Relaxed point defects in Cd4TeS3 (I-42m)

Each is one defect in a periodic cell, named by the atoms that it adds and removes. Nearby atoms may have rearranged, and its site needn't be the most stable one. Unless it was free, the lattice is the bulk crystal's, which may come from another functional.

One S vacancy (Cd24S17Te6, charge +2), relaxed in r2SCAN+rVV10:
47
Lattice="3.0122 -9.0366 -5.9863 3.0122 9.0366 -5.9863 9.0366 -3.0122 5.9863" pbc="T T T"
S 6.006 -3.081 -8.97
Cd 7.492 -4.646 -7.603
Cd 4.574 -1.507 -7.586
Cd 10.643 -1.434 -7.641
Cd 7.793 0.947 -7.171
Cd 4.202 5.096 -7.229
Te 3.053 -8.989 -5.955
S 6.083 -6.063 -6.024
Te 9.044 -3.005 -5.972
S 11.959 0.047 -6.026
Te 3.077 2.94 -6.038
S 5.953 -0.117 -5.949
Cd 5.106 -4.206 -4.763
Cd 12.937 -1.827 -4.772
Cd 7.478 -7.425 -4.412
Cd 10.591 -4.733 -4.414
Cd 4.687 1.407 -4.362
Cd 10.601 1.473 -4.418
Cd 7.38 4.633 -4.386
Cd 7.47 -1.386 -4.326
Cd 4.567 7.401 -4.322
S 6.047 -9.057 -3.055
S 9.046 -6.09 -2.959
S 3.022 0.056 -2.992
S 9.062 0.055 -3.003
S 6.072 2.999 -2.989
S 11.949 -3.122 -2.935
S 6.081 -2.957 -2.889
Cd 10.475 -7.723 -1.619
Cd 7.724 -4.436 -1.597
Cd 10.384 -1.588 -1.615
Cd 4.39 -1.532 -1.585
Cd 7.681 1.636 -1.554
Cd 1.594 1.665 -1.626
Cd 10.401 4.494 -1.58
Te 5.98 -5.947 -0.055
S 9.053 -3.005 -0.018
S 3.027 -2.928 0.031
Te 6.054 0.014 -0.017
S 9.09 3.027 0.005
Te 11.972 -6.087 0.059
Cd 7.628 -1.633 1.545
Cd 10.459 1.552 1.539
Cd 10.474 -4.312 1.589
S 8.969 -5.904 2.916
S 9.035 -0.023 2.936
S 6.016 -3.008 2.952

One Te vacancy (Cd24S18Te5, charge +2), relaxed in r2SCAN+rVV10:
47
Lattice="3.0122 -9.0366 -5.9863 3.0122 9.0366 -5.9863 9.0366 -3.0122 5.9863" pbc="T T T"
S 5.978 -3.024 -8.981
Cd 10.62 -1.397 -7.556
Cd 7.41 -4.639 -7.53
Cd 4.636 -1.383 -7.536
Cd 7.401 1.389 -7.52
Cd 4.623 4.6 -7.538
S 5.972 -6.059 -5.961
Te 9 -2.989 -5.984
S 6.02 -0.006 -5.957
Te 3.019 2.965 -5.987
Cd 10.652 1.401 -4.452
Cd 7.448 -7.43 -4.416
Cd 4.61 -4.579 -4.408
Cd 10.604 -4.62 -4.432
Cd 7.422 -1.376 -4.357
Cd 4.646 1.385 -4.37
Cd 7.406 4.615 -4.436
Cd 13.212 -1.165 -4.138
Cd 4.84 7.179 -4.114
S 5.998 -9.004 -3.002
S 3.038 -6.036 -2.998
S 9.033 -6.027 -3.014
S 12.068 -3.05 -3.023
S 6.014 -3.008 -2.998
S 2.989 -0.037 -2.974
S 9.071 0.022 -3.001
S 6.017 3.034 -2.979
Cd 1.834 1.842 -1.857
Cd 10.201 4.175 -1.887
Cd 10.446 -7.586 -1.598
Cd 7.636 -4.408 -1.626
Cd 4.462 -1.6 -1.573
Cd 10.426 -1.629 -1.608
Cd 7.643 1.612 -1.594
S 9.081 -9.059 -0.037
Te 6.029 -6.008 -0.019
Te 12.048 -6.011 -0.01
S 2.982 -2.963 -0.014
S 9.036 -3.024 -0.039
Te 6.05 0.013 0.005
S 9.063 3.052 -0.002
Cd 10.428 -4.396 1.537
Cd 7.657 -1.637 1.534
Cd 10.431 1.583 1.534
S 9.075 -6.024 2.985
S 6.021 -2.979 2.98
S 9.003 -0.013 2.986

One Te vacancy (Cd24S18Te5, charge -2), relaxed in r2SCAN+rVV10:
47
Lattice="3.0122 -9.0366 -5.9863 3.0122 9.0366 -5.9863 9.0366 -3.0122 5.9863" pbc="T T T"
S 6.098 -2.823 -9.239
S 5.884 2.831 -9.237
Cd 4.617 4.543 -7.767
Cd 7.346 -4.473 -7.717
Cd 4.674 -1.423 -7.657
Cd 7.354 1.452 -7.675
Cd 10.643 -1.286 -7.604
S 6.045 -5.956 -6.065
S 5.916 5.989 -6.081
Te 3.022 -2.966 -5.976
Te 9.08 -3.037 -6.025
S 6.034 0.002 -6.009
Te 3.021 3.027 -5.989
Te 8.983 3 -5.968
S 12.062 0.024 -5.91
Cd 13.473 -2.049 -5.083
Cd 4.541 8.052 -5.085
Cd 7.394 -7.359 -4.416
Cd 4.584 -4.699 -4.407
Cd 10.663 -4.696 -4.375
Cd 7.464 -1.409 -4.44
Cd 4.604 1.378 -4.392
Cd 7.372 4.722 -4.414
Cd 10.724 1.519 -4.295
S 5.976 -9.004 -3.052
S 6.048 -3.05 -3.024
S 12.059 -3.026 -3.033
S 3.02 -0.006 -2.953
S 9.054 0.01 -2.998
S 6.007 3.038 -3.001
S 9.017 6.049 -2.969
S 9.056 -6.071 -2.937
S 11.948 3.194 -2.779
Cd 10.507 -7.724 -1.554
Cd 4.414 -1.672 -1.597
Cd 10.478 -1.632 -1.597
Cd 7.648 1.645 -1.579
Cd 7.637 -4.429 -1.543
Cd 10.435 4.959 -0.958
Cd 1.59 1.056 -0.948
S 9.04 -2.995 0.024
Te 6.033 -0.007 0.018
S 9.083 2.921 0.076
Cd 10.398 -4.421 1.677
Cd 7.679 -1.575 1.688
Cd 10.434 1.515 1.757
S 9.175 -0.202 3.24

One Te vacancy (Cd24S18Te5, charge -1, atomic moments summing to 0.5 μB), relaxed in r2SCAN+rVV10:
47
Lattice="3.0122 -9.0366 -5.9863 3.0122 9.0366 -5.9863 9.0366 -3.0122 5.9863" pbc="T T T"
S 6.088 -2.835 -9.209
S 5.89 2.848 -9.209
Cd 7.323 -4.532 -7.693
Cd 4.626 4.568 -7.704
Cd 4.661 -1.413 -7.638
Cd 10.58 -1.318 -7.635
Cd 7.348 1.44 -7.638
S 5.979 -6.036 -6.066
Te 9.024 -3.038 -6.026
S 5.997 0.013 -5.978
Te 3.027 3.009 -5.98
Te 8.991 3.011 -5.966
S 5.911 6.054 -6.024
S 12.068 -0.052 -5.949
Cd 13.637 -1.927 -4.978
Cd 4.398 7.951 -4.974
Cd 7.404 -7.379 -4.431
Cd 4.592 -4.688 -4.409
Cd 10.647 -4.67 -4.398
Cd 7.443 -1.392 -4.42
Cd 7.387 4.723 -4.377
Cd 4.577 1.375 -4.33
Cd 10.732 1.481 -4.328
S 5.922 -9.009 -3.104
S 12.12 -3.016 -3.107
S 9.053 -6.066 -2.963
S 6.031 -3.047 -3.014
S 9.069 0.013 -3.001
S 6.016 3.035 -2.981
S 2.962 -0.011 -2.882
S 9.066 6.05 -2.923
S 11.968 3.18 -2.802
Cd 10.475 -7.721 -1.568
Cd 7.643 -4.426 -1.555
Cd 4.436 -1.654 -1.569
Cd 10.517 -1.633 -1.643
Cd 7.705 1.679 -1.574
Cd 1.426 1.126 -1.054
Cd 10.59 4.894 -1.066
Te 12.05 -5.995 -0.006
S 9.076 -2.998 -0.012
Te 6.075 0.013 0.013
S 9.142 3.008 0.059
Cd 10.415 -4.421 1.65
Cd 7.689 -1.604 1.646
Cd 10.438 1.526 1.724
S 9.155 -0.195 3.212

One Cd vacancy (Cd23S18Te6, charge -1, atomic moments summing to 0.6 μB), relaxed in r2SCAN+rVV10:
47
Lattice="3.0122 -9.0366 -5.9863 3.0122 9.0366 -5.9863 9.0366 -3.0122 5.9863" pbc="T T T"
Te 6.014 -0.01 -11.938
S 6.058 -2.963 -8.952
S 6.093 3.023 -8.867
S 9.024 0.083 -8.844
Cd 10.663 -1.403 -7.661
Cd 4.589 4.609 -7.646
Cd 7.451 -4.59 -7.541
Cd 4.823 -1.2 -7.523
Te 8.734 2.698 -6.244
S 6.04 -6.011 -5.973
Te 9.083 -2.984 -5.954
Te 3.118 -2.944 -6.034
S 6.237 0.211 -6.002
S 5.956 6.03 -5.996
Cd 10.544 1.368 -4.544
Cd 7.407 4.511 -4.546
Cd 4.582 -4.661 -4.355
Cd 7.391 -1.353 -4.421
Cd 4.665 1.345 -4.426
Cd 7.37 -7.467 -4.338
Cd 10.673 -4.603 -4.346
Cd 13.533 -1.308 -4.304
Cd 4.726 7.519 -4.306
S 11.947 2.979 -3.09
S 9.012 5.927 -3.09
S 9.046 -6.037 -2.987
S 6.027 -3.007 -3.003
S 12.091 -2.982 -2.958
S 2.995 -0.01 -2.997
S 9.048 -0.005 -2.971
S 6.011 3.018 -2.985
Cd 7.508 -4.541 -1.57
Cd 4.397 -1.643 -1.58
Cd 10.413 -1.643 -1.556
Cd 7.646 1.631 -1.588
Cd 10.436 4.414 -1.582
Cd 10.458 -7.614 -1.549
Cd 1.614 1.608 -1.547
S 9.075 -9.075 -0.013
S 8.96 -3.107 -0.025
Te 6.013 0.008 -0.003
Te 12.03 -0.002 0.032
S 9.041 3.019 0.028
Cd 10.442 -4.454 1.567
Cd 7.632 -1.626 1.576
Cd 10.461 1.647 1.638
S 9.031 -0.01 3

One interstitial S atom (Cd24S19Te6, charge -2), relaxed in r2SCAN+rVV10:
49
Lattice="3.0122 -9.0366 -5.9863 3.0122 9.0366 -5.9863 9.0366 -3.0122 5.9863" pbc="T T T"
S 6.019 -3.037 -8.984
S 8.779 -0.025 -9.041
Cd 7.43 -4.628 -7.576
Cd 10.68 -1.372 -7.575
Cd 4.644 4.628 -7.65
Cd 4.629 -1.481 -7.531
Cd 7.369 1.326 -7.543
Te 3.053 3.001 -6.07
S 6.141 -6.106 -5.978
Te 9.042 -2.957 -6.042
S 5.97 -0.038 -5.934
S 12.087 -0.043 -5.691
Cd 4.654 -4.758 -4.493
Cd 7.405 4.543 -4.536
Cd 4.521 7.419 -4.479
Cd 7.545 -7.517 -4.359
Cd 10.67 -4.537 -4.424
Cd 7.427 -1.413 -4.377
Cd 4.551 1.363 -4.379
Cd 13.504 -1.438 -4.257
Cd 10.647 1.399 -4.337
S 5.956 -3.069 -3.121
S 2.905 -0.084 -3.115
S 5.958 3.031 -3.081
S 9.057 -8.996 -3.022
S 3.084 -6.014 -2.957
S 9.04 -5.724 -2.985
S 9.028 -0.013 -2.984
S 12.047 3.026 -2.975
S 8.979 5.754 -3.046
S 12.077 -3.047 -2.905
Cd 4.287 -1.724 -1.78
Cd 7.62 1.687 -1.674
Cd 10.442 -7.642 -1.556
Cd 7.576 -4.296 -1.599
Cd 10.403 -1.639 -1.574
Cd 1.72 1.55 -1.571
Cd 10.376 4.342 -1.58
Te 5.938 -0.048 -0.428
Te 6.066 -6.1 -0.073
Te 12.021 -6.071 0.034
S 2.972 -3.018 -0.045
S 8.921 -2.909 0.032
S 9.003 2.962 0.035
Cd 10.285 -4.421 1.481
Cd 7.496 -1.497 1.631
Cd 10.49 1.571 1.558
S 9.308 -0.034 3.009
Te 8.957 -2.991 5.919

One interstitial S atom (Cd24S19Te6, charge -1, atomic moments summing to 0.7 μB), relaxed in r2SCAN+rVV10:
49
Lattice="3.0122 -9.0366 -5.9863 3.0122 9.0366 -5.9863 9.0366 -3.0122 5.9863" pbc="T T T"
S 6.017 -3.035 -8.963
S 8.771 0.02 -9.025
Cd 10.644 -1.384 -7.742
Cd 7.445 -4.614 -7.559
Cd 4.608 -1.427 -7.581
Cd 7.283 1.373 -7.573
Cd 4.619 4.602 -7.623
Te 9.064 -2.936 -6.063
S 6.111 -6.045 -5.951
S 5.958 -0.032 -5.951
Te 3.039 2.987 -6.024
S 5.957 5.975 -5.972
S 12.02 -0.018 -5.938
Cd 4.622 -4.658 -4.465
Cd 7.389 4.509 -4.47
Cd 10.651 -4.522 -4.426
Cd 7.427 -1.409 -4.416
Cd 13.45 -1.389 -4.426
Cd 4.56 1.348 -4.369
Cd 10.622 1.378 -4.428
Cd 4.51 7.421 -4.449
Cd 7.416 -7.346 -4.253
S 9.074 -9.009 -3.309
S 5.962 -3.007 -3.069
S 3.007 -6.004 -3.036
S 12.08 -2.982 -2.979
S 2.97 -0.11 -3.039
S 9.024 -0.006 -2.997
S 5.966 2.976 -3.009
S 12.036 2.964 -3.015
S 9.013 5.734 -3.013
S 9.026 -5.713 -2.946
Cd 10.421 -7.637 -1.667
Cd 4.3 -1.74 -1.631
Cd 10.423 -1.622 -1.59
Cd 7.671 1.678 -1.622
Cd 10.407 4.269 -1.567
Cd 7.555 -4.27 -1.549
Cd 1.765 1.522 -1.518
Te 6.011 -0.063 -0.264
Te 6.011 -6.082 -0.092
Te 12.016 -6.063 -0.039
S 9.013 -2.959 0.04
S 9.015 2.958 0.085
Cd 10.374 -4.467 1.531
Cd 10.487 1.555 1.604
Cd 7.701 -1.679 1.758
S 9.313 -0.063 3.081
Te 8.969 -3.024 5.904

One interstitial Te atom (Cd24S18Te7, charge -2), loosely relaxed in r2SCAN+rVV10:
49
Lattice="3.0122 -9.0366 -5.9863 3.0122 9.0366 -5.9863 9.0366 -3.0122 5.9863" pbc="T T T"
S 8.924 -0.081 -8.973
S 6.101 -3.186 -8.817
Cd 4.631 -1.46 -7.662
Cd 4.517 4.669 -7.585
Cd 10.58 -1.384 -7.546
Cd 7.452 1.402 -7.546
Cd 7.47 -4.729 -7.338
Te 3.059 -3.074 -6.065
S 6.025 -0.057 -6.028
S 5.949 5.972 -5.976
S 6.012 -6.136 -5.877
Te 9.115 -3.06 -5.865
S 12.018 -0.035 -5.945
Te 8.809 3.016 -5.735
Cd 11.39 -4.364 -4.906
Cd 13.63 -1.287 -4.468
Cd 4.63 1.394 -4.487
Cd 4.63 -4.64 -4.401
Cd 7.435 -1.393 -4.393
Cd 10.624 1.4 -4.391
Cd 7.445 -7.46 -4.256
Cd 4.557 7.253 -4.3
Cd 7.248 4.677 -4.203
Te 10.993 -6.914 -4.128
S 5.922 -2.936 -3.051
S 3.093 -0.106 -3.11
S 12.218 -2.865 -3.015
S 9.02 -0.012 -2.987
S 3.047 -5.963 -2.919
S 5.887 2.973 -2.941
S 8.357 -5.989 -2.522
Cd 10.648 4.804 -2.239
Cd 10.422 -1.664 -1.663
Cd 10.243 -7.567 -1.578
Cd 4.327 -1.681 -1.57
Cd 7.688 1.725 -1.555
Cd 7.233 -4.213 -1.323
Cd 1.869 1.166 -1.325
S 9.447 3.275 -0.799
Te 5.898 0.022 -0.15
S 8.965 -2.906 -0.013
Te 11.983 -0.005 -0.019
Te 11.99 5.804 0.096
Cd 10.524 -4.34 1.345
Cd 7.747 -1.27 1.545
Cd 10.505 1.204 2.013
S 9.2 -5.999 2.744
S 5.912 -2.705 2.735
S 9.192 -0.563 3.453

One interstitial Te atom (Cd24S18Te7, charge -1, atomic moments summing to 0.6 μB), loosely relaxed in r2SCAN+rVV10:
49
Lattice="3.0122 -9.0366 -5.9863 3.0122 9.0366 -5.9863 9.0366 -3.0122 5.9863" pbc="T T T"
S 5.936 -3.135 -8.954
S 8.835 -0.194 -9.04
Cd 4.66 -1.421 -7.589
Cd 10.649 -1.269 -7.636
Cd 4.594 4.584 -7.576
Cd 7.402 -4.625 -7.499
Cd 7.544 1.377 -7.527
S 6.022 -6.078 -5.992
Te 3.139 -3.08 -5.967
Te 9.037 -2.915 -6.031
S 6.023 0.023 -5.997
S 5.997 6 -6.025
Te 3.024 8.974 -6.005
S 12.096 -0.097 -5.908
Te 8.858 3.079 -5.752
Cd 11.164 -4.135 -4.769
Cd 10.669 1.422 -4.468
Cd 4.607 1.464 -4.472
Cd 7.26 -7.603 -4.44
Cd 7.455 -1.309 -4.392
Cd 13.664 -1.329 -4.371
Cd 4.465 7.223 -4.435
Cd 4.734 -4.654 -4.349
Cd 7.264 4.714 -4.251
Te 10.382 -6.519 -3.738
S 3.149 -0.133 -3.111
S 6.1 -2.986 -3.037
S 9.067 0.051 -2.993
S 3.138 -5.991 -2.91
S 12.231 -2.815 -2.915
S 5.933 3.012 -2.938
S 8.034 -6.625 -2.268
Cd 10.614 4.58 -1.978
Cd 4.45 -1.715 -1.616
Cd 10.474 -1.525 -1.581
Cd 7.674 1.709 -1.577
Cd 7.482 -4.361 -1.463
Cd 1.855 1.327 -1.548
Cd 10.76 -8.001 -1.413
S 9.312 3.199 -0.403
S 9.074 -3.011 -0.076
Te 5.993 -0.028 -0.131
Te 11.958 0.128 0.081
Cd 10.517 -4.415 1.439
Cd 7.681 -1.545 1.48
Cd 10.127 1.681 1.651
S 9.178 -6.046 2.837
S 5.99 -2.86 2.879
S 9.274 -0.399 3.051

Cd in place of one S atom (Cd25S17Te6, charge +4), relaxed in r2SCAN+rVV10:
48
Lattice="3.0122 -9.0366 -5.9863 3.0122 9.0366 -5.9863 9.0366 -3.0122 5.9863" pbc="T T T"
S 6.094 -3.145 -9.034
Cd 10.701 -1.414 -7.767
Cd 7.534 -4.663 -7.553
Cd 4.588 -1.818 -7.579
Cd 4.431 1.309 -7.404
Cd 4.22 5.199 -7.271
Cd 7.948 0.884 -7.176
Te 3.076 -8.969 -5.967
S 6.114 -6.045 -6.001
Te 9.054 -2.879 -6.03
S 5.96 -0.116 -6.01
Te 3.046 3.093 -5.892
Cd 12.886 -1.85 -4.923
Cd 5.124 -4.224 -4.712
Cd 10.463 -4.746 -4.563
Cd 10.63 1.543 -4.514
Cd 7.522 -7.399 -4.405
Cd 7.396 4.652 -4.424
Cd 4.585 7.416 -4.386
Cd 7.58 -1.413 -4.207
Cd 4.733 1.405 -4.158
S 6.074 -9.066 -3.135
S 9.098 -6.055 -2.958
S 3.021 0.058 -2.966
S 9.102 0.171 -3.035
S 6.134 3.051 -2.969
S 11.986 -3.063 -2.915
S 6.092 -2.912 -2.885
Cd 10.481 -7.748 -1.644
Cd 7.732 -4.424 -1.623
Cd 4.42 -1.5 -1.553
Cd 10.248 -1.457 -1.554
Cd 1.631 1.705 -1.597
Cd 10.476 4.538 -1.647
Cd 7.712 1.678 -1.531
S 8.911 -8.977 -0.106
Te 5.953 -5.915 -0.113
S 9.071 -3.007 -0.038
S 3.052 -2.922 0.006
Te 6.093 0.053 -0.023
S 9.128 3.122 -0.024
Te 11.944 -6.161 0.123
Cd 7.626 -1.637 1.504
Cd 10.504 -4.274 1.573
Cd 10.23 1.747 1.71
S 8.992 -5.89 2.856
S 6.046 -3.026 2.899
S 9.048 -0.056 2.927

Cd in place of one S atom (Cd25S17Te6, charge -2), loosely relaxed in r2SCAN+rVV10:
48
Lattice="3.0122 -9.0366 -5.9863 3.0122 9.0366 -5.9863 9.0366 -3.0122 5.9863" pbc="T T T"
S 9.063 -0.137 -9.078
S 5.992 -3.066 -8.958
Cd 5.558 2.541 -8.653
Cd 10.606 -1.572 -7.751
Cd 7.547 1.232 -7.573
Cd 7.289 -4.704 -7.455
Cd 4.64 -1.38 -7.548
Te 3.329 3.128 -6.211
Te 3.087 -3.083 -5.95
Te 9.056 -3.104 -6.005
Te 14.853 -2.845 -5.872
S 5.98 6.137 -5.892
S 5.777 -5.888 -5.785
S 6.077 -0.145 -5.836
Te 9.08 2.874 -5.836
Cd 7.332 4.542 -4.475
Cd 7.261 -7.368 -4.4
Cd 10.554 -4.86 -4.427
Cd 12.831 -1.326 -4.396
Cd 4.615 1.386 -4.435
Cd 4.436 7.483 -4.417
Cd 7.52 -1.498 -4.302
Cd 10.895 1.337 -4.316
Cd 4.284 -4.557 -3.731
S 11.854 -3.28 -2.972
S 9.155 -0.034 -2.984
S 8.933 -6.102 -2.943
S 3.02 0.041 -2.926
S 5.958 3.005 -2.936
S 6.131 -3 -2.821
Cd 2.009 -3.889 -2.082
Cd 7.677 1.576 -1.679
Cd 10.518 -7.646 -1.639
Cd 4.467 -1.574 -1.497
Cd 10.575 -1.6 -1.529
Cd 1.588 1.611 -1.456
Cd 10.4 4.498 -1.516
Cd 7.648 -4.495 -1.416
S 8.86 -9.013 -0.327
S 9.068 -2.938 0.013
S 9.076 2.92 -0.026
Te 6.039 0.119 0.057
Cd 10.518 -4.36 1.514
Cd 10.606 1.5 1.453
Cd 7.628 -1.589 1.601
S 6.027 -3.112 2.866
S 9.137 -0.009 2.932
S 8.974 -5.791 2.965

Cd in place of one S atom (Cd25S17Te6, charge -4), loosely relaxed in r2SCAN+rVV10:
48
Lattice="3.0122 -9.0366 -5.9863 3.0122 9.0366 -5.9863 9.0366 -3.0122 5.9863" pbc="T T T"
S 5.949 -2.944 -8.924
Cd 7.448 1.671 -8.07
Cd 4.742 2.017 -8.051
Cd 7.474 -4.569 -7.67
Cd 10.689 -1.4 -7.589
Cd 4.61 -1.256 -7.474
S 6.111 -6.043 -6.184
Te 3.172 -3.069 -5.978
Te 9.038 -2.976 -5.984
Te 8.943 2.882 -5.906
Te 2.991 3.128 -5.901
Te 14.823 -2.85 -5.78
S 6.118 0.011 -5.846
S 5.834 5.909 -5.849
Cd 7.386 -7.481 -4.527
Cd 4.57 1.362 -4.373
Cd 10.716 1.391 -4.353
Cd 7.395 4.639 -4.384
Cd 4.54 7.484 -4.419
Cd 10.622 -4.566 -4.328
Cd 7.412 -1.426 -4.269
Cd 4.729 -5.226 -3.99
S 6.106 -9.113 -3.051
S 8.945 -6.021 -3.064
S 6.094 -3.146 -3
S 11.992 -2.955 -2.95
S 2.959 -0.059 -2.966
S 6.062 2.953 -2.968
S 9.038 5.981 -2.971
S 9.108 -0.035 -2.919
S 11.939 3.079 -2.927
Cd 2.268 -4.188 -2.422
Cd 4.2 -1.976 -1.694
Cd 10.418 -7.486 -1.616
Cd 7.557 -4.527 -1.474
Cd 1.535 1.485 -1.506
Cd 7.637 1.535 -1.542
Cd 10.44 4.449 -1.467
Cd 10.426 -1.649 -1.418
S 9.028 -8.963 -0.101
Te 5.923 -0.182 -0.137
S 8.995 -3.102 0.074
S 8.965 2.996 0.07
Cd 11.229 -9.187 1.334
Cd 10.463 -4.564 1.574
Cd 7.575 -1.627 1.585
Cd 10.357 1.627 1.718
S 8.954 -0.05 3.039

Cd in place of one S atom (Cd25S17Te6, charge +3, atomic moments summing to 0.5 μB), relaxed in r2SCAN+rVV10:
48
Lattice="3.0122 -9.0366 -5.9863 3.0122 9.0366 -5.9863 9.0366 -3.0122 5.9863" pbc="T T T"
S 6.053 -3.091 -8.975
Cd 4.854 1.727 -7.843
Cd 7.516 -4.661 -7.573
Cd 10.661 -1.434 -7.642
Cd 4.538 -1.677 -7.539
Cd 7.772 1.04 -7.326
Cd 4.22 5.113 -7.281
S 6.105 -6.058 -6.002
Te 9.035 -2.959 -5.973
S 5.917 -0.073 -6.01
Te 3.037 2.975 -5.963
Cd 13.068 -1.723 -4.754
Cd 5.121 -4.233 -4.706
Cd 10.607 1.481 -4.474
Cd 7.507 -7.42 -4.4
Cd 10.574 -4.692 -4.447
Cd 7.394 4.644 -4.402
Cd 4.588 7.407 -4.357
Cd 7.498 -1.345 -4.319
Cd 4.69 1.38 -4.249
S 6.082 -9.08 -3.086
S 9.084 -6.06 -2.961
S 3.011 0.041 -2.957
S 9.077 0.103 -3.01
S 6.092 3.018 -2.991
S 12 -3.065 -2.886
S 6.105 -2.907 -2.896
Cd 10.478 -7.737 -1.649
Cd 7.717 -4.432 -1.612
Cd 10.292 -1.568 -1.588
Cd 4.407 -1.534 -1.557
Cd 1.615 1.689 -1.597
Cd 10.414 4.514 -1.619
Cd 7.685 1.658 -1.544
S 8.957 -8.989 -0.06
Te 5.966 -5.937 -0.077
S 3.026 -2.951 0.012
S 9.046 -3.026 -0.007
Te 0.059 0.025 -0.001
Te 6.07 0.029 -0.018
S 9.097 3.076 -0.006
Te 11.943 -6.167 0.127
Cd 7.622 -1.632 1.537
Cd 10.485 -4.309 1.594
Cd 10.358 1.685 1.634
S 8.958 -5.912 2.891
S 6.014 -3.002 2.936
S 9.063 -0.036 2.921

Cd in place of one S atom (Cd25S17Te6, charge -1, atomic moments summing to 0.5 μB), relaxed in r2SCAN+rVV10:
48
Lattice="3.0122 -9.0366 -5.9863 3.0122 9.0366 -5.9863 9.0366 -3.0122 5.9863" pbc="T T T"
S 5.989 -3.076 -8.962
S 9.097 -0.138 -9.01
Cd 5.693 2.516 -8.722
Cd 10.683 -1.525 -7.641
Cd 4.62 -1.406 -7.582
Cd 7.27 -4.683 -7.417
Cd 7.526 1.045 -7.446
Te 3.337 3.15 -6.263
Te 9.057 -3.088 -5.993
Te 3.021 -3.029 -5.988
Te 8.971 2.952 -5.945
S 6.004 -0.191 -5.808
S 5.739 -5.857 -5.748
Cd 13.072 -1.66 -4.472
Cd 7.227 -7.34 -4.379
Cd 10.524 -4.868 -4.418
Cd 4.603 1.435 -4.442
Cd 10.726 1.402 -4.424
Cd 7.323 4.589 -4.404
Cd 4.503 7.439 -4.363
Cd 7.537 -1.49 -4.291
Cd 4.241 -4.411 -3.824
S 11.825 -3.267 -2.956
S 9.119 0.019 -2.983
S 3.014 0.075 -2.952
S 8.926 -6.12 -2.912
S 5.93 3.031 -2.923
S 6.111 -2.956 -2.831
Cd 2.029 -3.95 -2.002
Cd 10.484 -7.682 -1.607
Cd 7.633 1.6 -1.648
Cd 10.415 4.378 -1.613
Cd 7.655 -4.448 -1.459
Cd 10.544 -1.556 -1.543
Cd 4.47 -1.509 -1.507
Cd 1.618 1.679 -1.494
S 8.979 -9.073 -0.11
S 9.047 -2.907 0
S 9.063 2.939 -0.023
Te 11.978 6.024 -0.034
S 3.018 -2.879 0.088
Te 6.008 0.153 0.09
Cd 10.595 1.51 1.428
Cd 10.486 -4.318 1.521
Cd 7.613 -1.568 1.599
S 9.018 -5.908 2.894
S 6.04 -3.085 2.912
S 9.12 0.017 2.929

Cd in place of one Te atom (Cd25S18Te5, charge +2), relaxed in r2SCAN+rVV10:
48
Lattice="3.0122 -9.0366 -5.9863 3.0122 9.0366 -5.9863 9.0366 -3.0122 5.9863" pbc="T T T"
S 5.983 -2.992 -9.003
Cd 10.625 -1.403 -7.568
Cd 7.411 -4.631 -7.536
Cd 4.624 -1.392 -7.492
Cd 7.416 1.391 -7.516
Cd 4.629 4.605 -7.543
S 5.975 -6.052 -5.965
Te 9.001 -2.984 -5.988
Te 3.027 2.974 -5.98
S 6.021 0.004 -5.947
Cd 14.171 -3.883 -5.165
Cd 7.437 -7.426 -4.407
Cd 4.627 -4.59 -4.382
Cd 10.566 -4.622 -4.406
Cd 7.422 -1.377 -4.356
Cd 4.631 1.379 -4.353
Cd 10.657 1.4 -4.43
Cd 7.401 4.617 -4.408
Cd 13.389 -1.224 -4.3
Cd 4.766 7.357 -4.293
S 6.008 -9.004 -2.989
S 3.048 -6.031 -2.978
S 9.02 -6.033 -2.991
S 6.025 -3.004 -2.986
S 12.092 -3.037 -3.037
S 2.988 -0.045 -2.954
S 9.068 0.021 -2.995
S 6.009 3.031 -2.971
Cd 1.777 1.763 -1.77
Cd 10.32 4.282 -1.841
Cd 10.428 -7.605 -1.589
Cd 7.628 -4.41 -1.597
Cd 4.465 -1.61 -1.558
Cd 10.432 -1.61 -1.603
Cd 7.644 1.618 -1.604
S 9.059 -9.059 -0.027
Te 6.027 -6.009 0.01
Te 12.043 -6.037 0.007
S 2.996 -2.981 -0.007
S 9.053 -3.023 -0.036
Te 6.055 0.024 0.01
S 9.077 3.054 0.023
Cd 10.439 -4.397 1.546
Cd 7.654 -1.643 1.531
Cd 10.416 1.527 1.582
S 9.086 -6.032 2.982
S 6.021 -2.98 2.978
S 8.993 -0.052 3.024

Cd in place of one Te atom (Cd25S18Te5, charge +4), relaxed in r2SCAN+rVV10:
48
Lattice="3.0122 -9.0366 -5.9863 3.0122 9.0366 -5.9863 9.0366 -3.0122 5.9863" pbc="T T T"
S 5.989 -2.965 -9.038
Cd 10.702 -1.339 -7.591
Cd 4.687 4.71 -7.578
Cd 7.457 1.447 -7.502
Cd 7.526 -4.785 -7.424
Cd 4.702 -1.375 -7.28
Te 8.971 -2.882 -6.082
Te 3.147 2.96 -6.081
S 5.943 -6.046 -5.956
S 6.105 0.083 -5.897
Cd 10.332 -4.587 -4.471
Cd 13.48 -4.622 -4.453
Cd 10.743 1.432 -4.532
Cd 7.394 4.68 -4.513
Cd 7.44 -7.415 -4.439
Cd 4.644 -4.536 -4.379
Cd 7.43 -1.376 -4.324
Cd 4.621 1.369 -4.332
Cd 13.287 -1.029 -4.11
Cd 4.969 7.236 -4.075
S 12.16 -3.033 -3.062
S 9.146 0.048 -3.085
S 6.026 3.082 -3.051
S 6.048 -8.943 -2.965
S 3.102 -5.977 -2.951
S 9.001 -6.037 -2.985
S 6.038 -2.974 -2.979
S 3.006 -0.036 -2.955
Cd 10.155 4.14 -2.058
Cd 7.578 1.538 -1.806
Cd 1.827 1.799 -1.818
Cd 10.478 -7.581 -1.644
Cd 7.618 -4.395 -1.613
Cd 4.529 -1.536 -1.552
Cd 10.327 -1.496 -1.52
S 9.154 -9.058 -0.057
S 9.071 -3.041 -0.06
Te 6.058 -5.972 0.017
Te 12.035 -6.04 0.001
S 2.994 -2.871 -0.033
Te 6.127 0.089 0.008
S 9.053 3.062 -0.016
Cd 10.362 1.266 1.428
Cd 10.466 -4.371 1.543
Cd 7.649 -1.684 1.49
S 5.996 -2.963 2.94
S 9.097 -6.011 2.955
S 8.98 -0.096 3.007
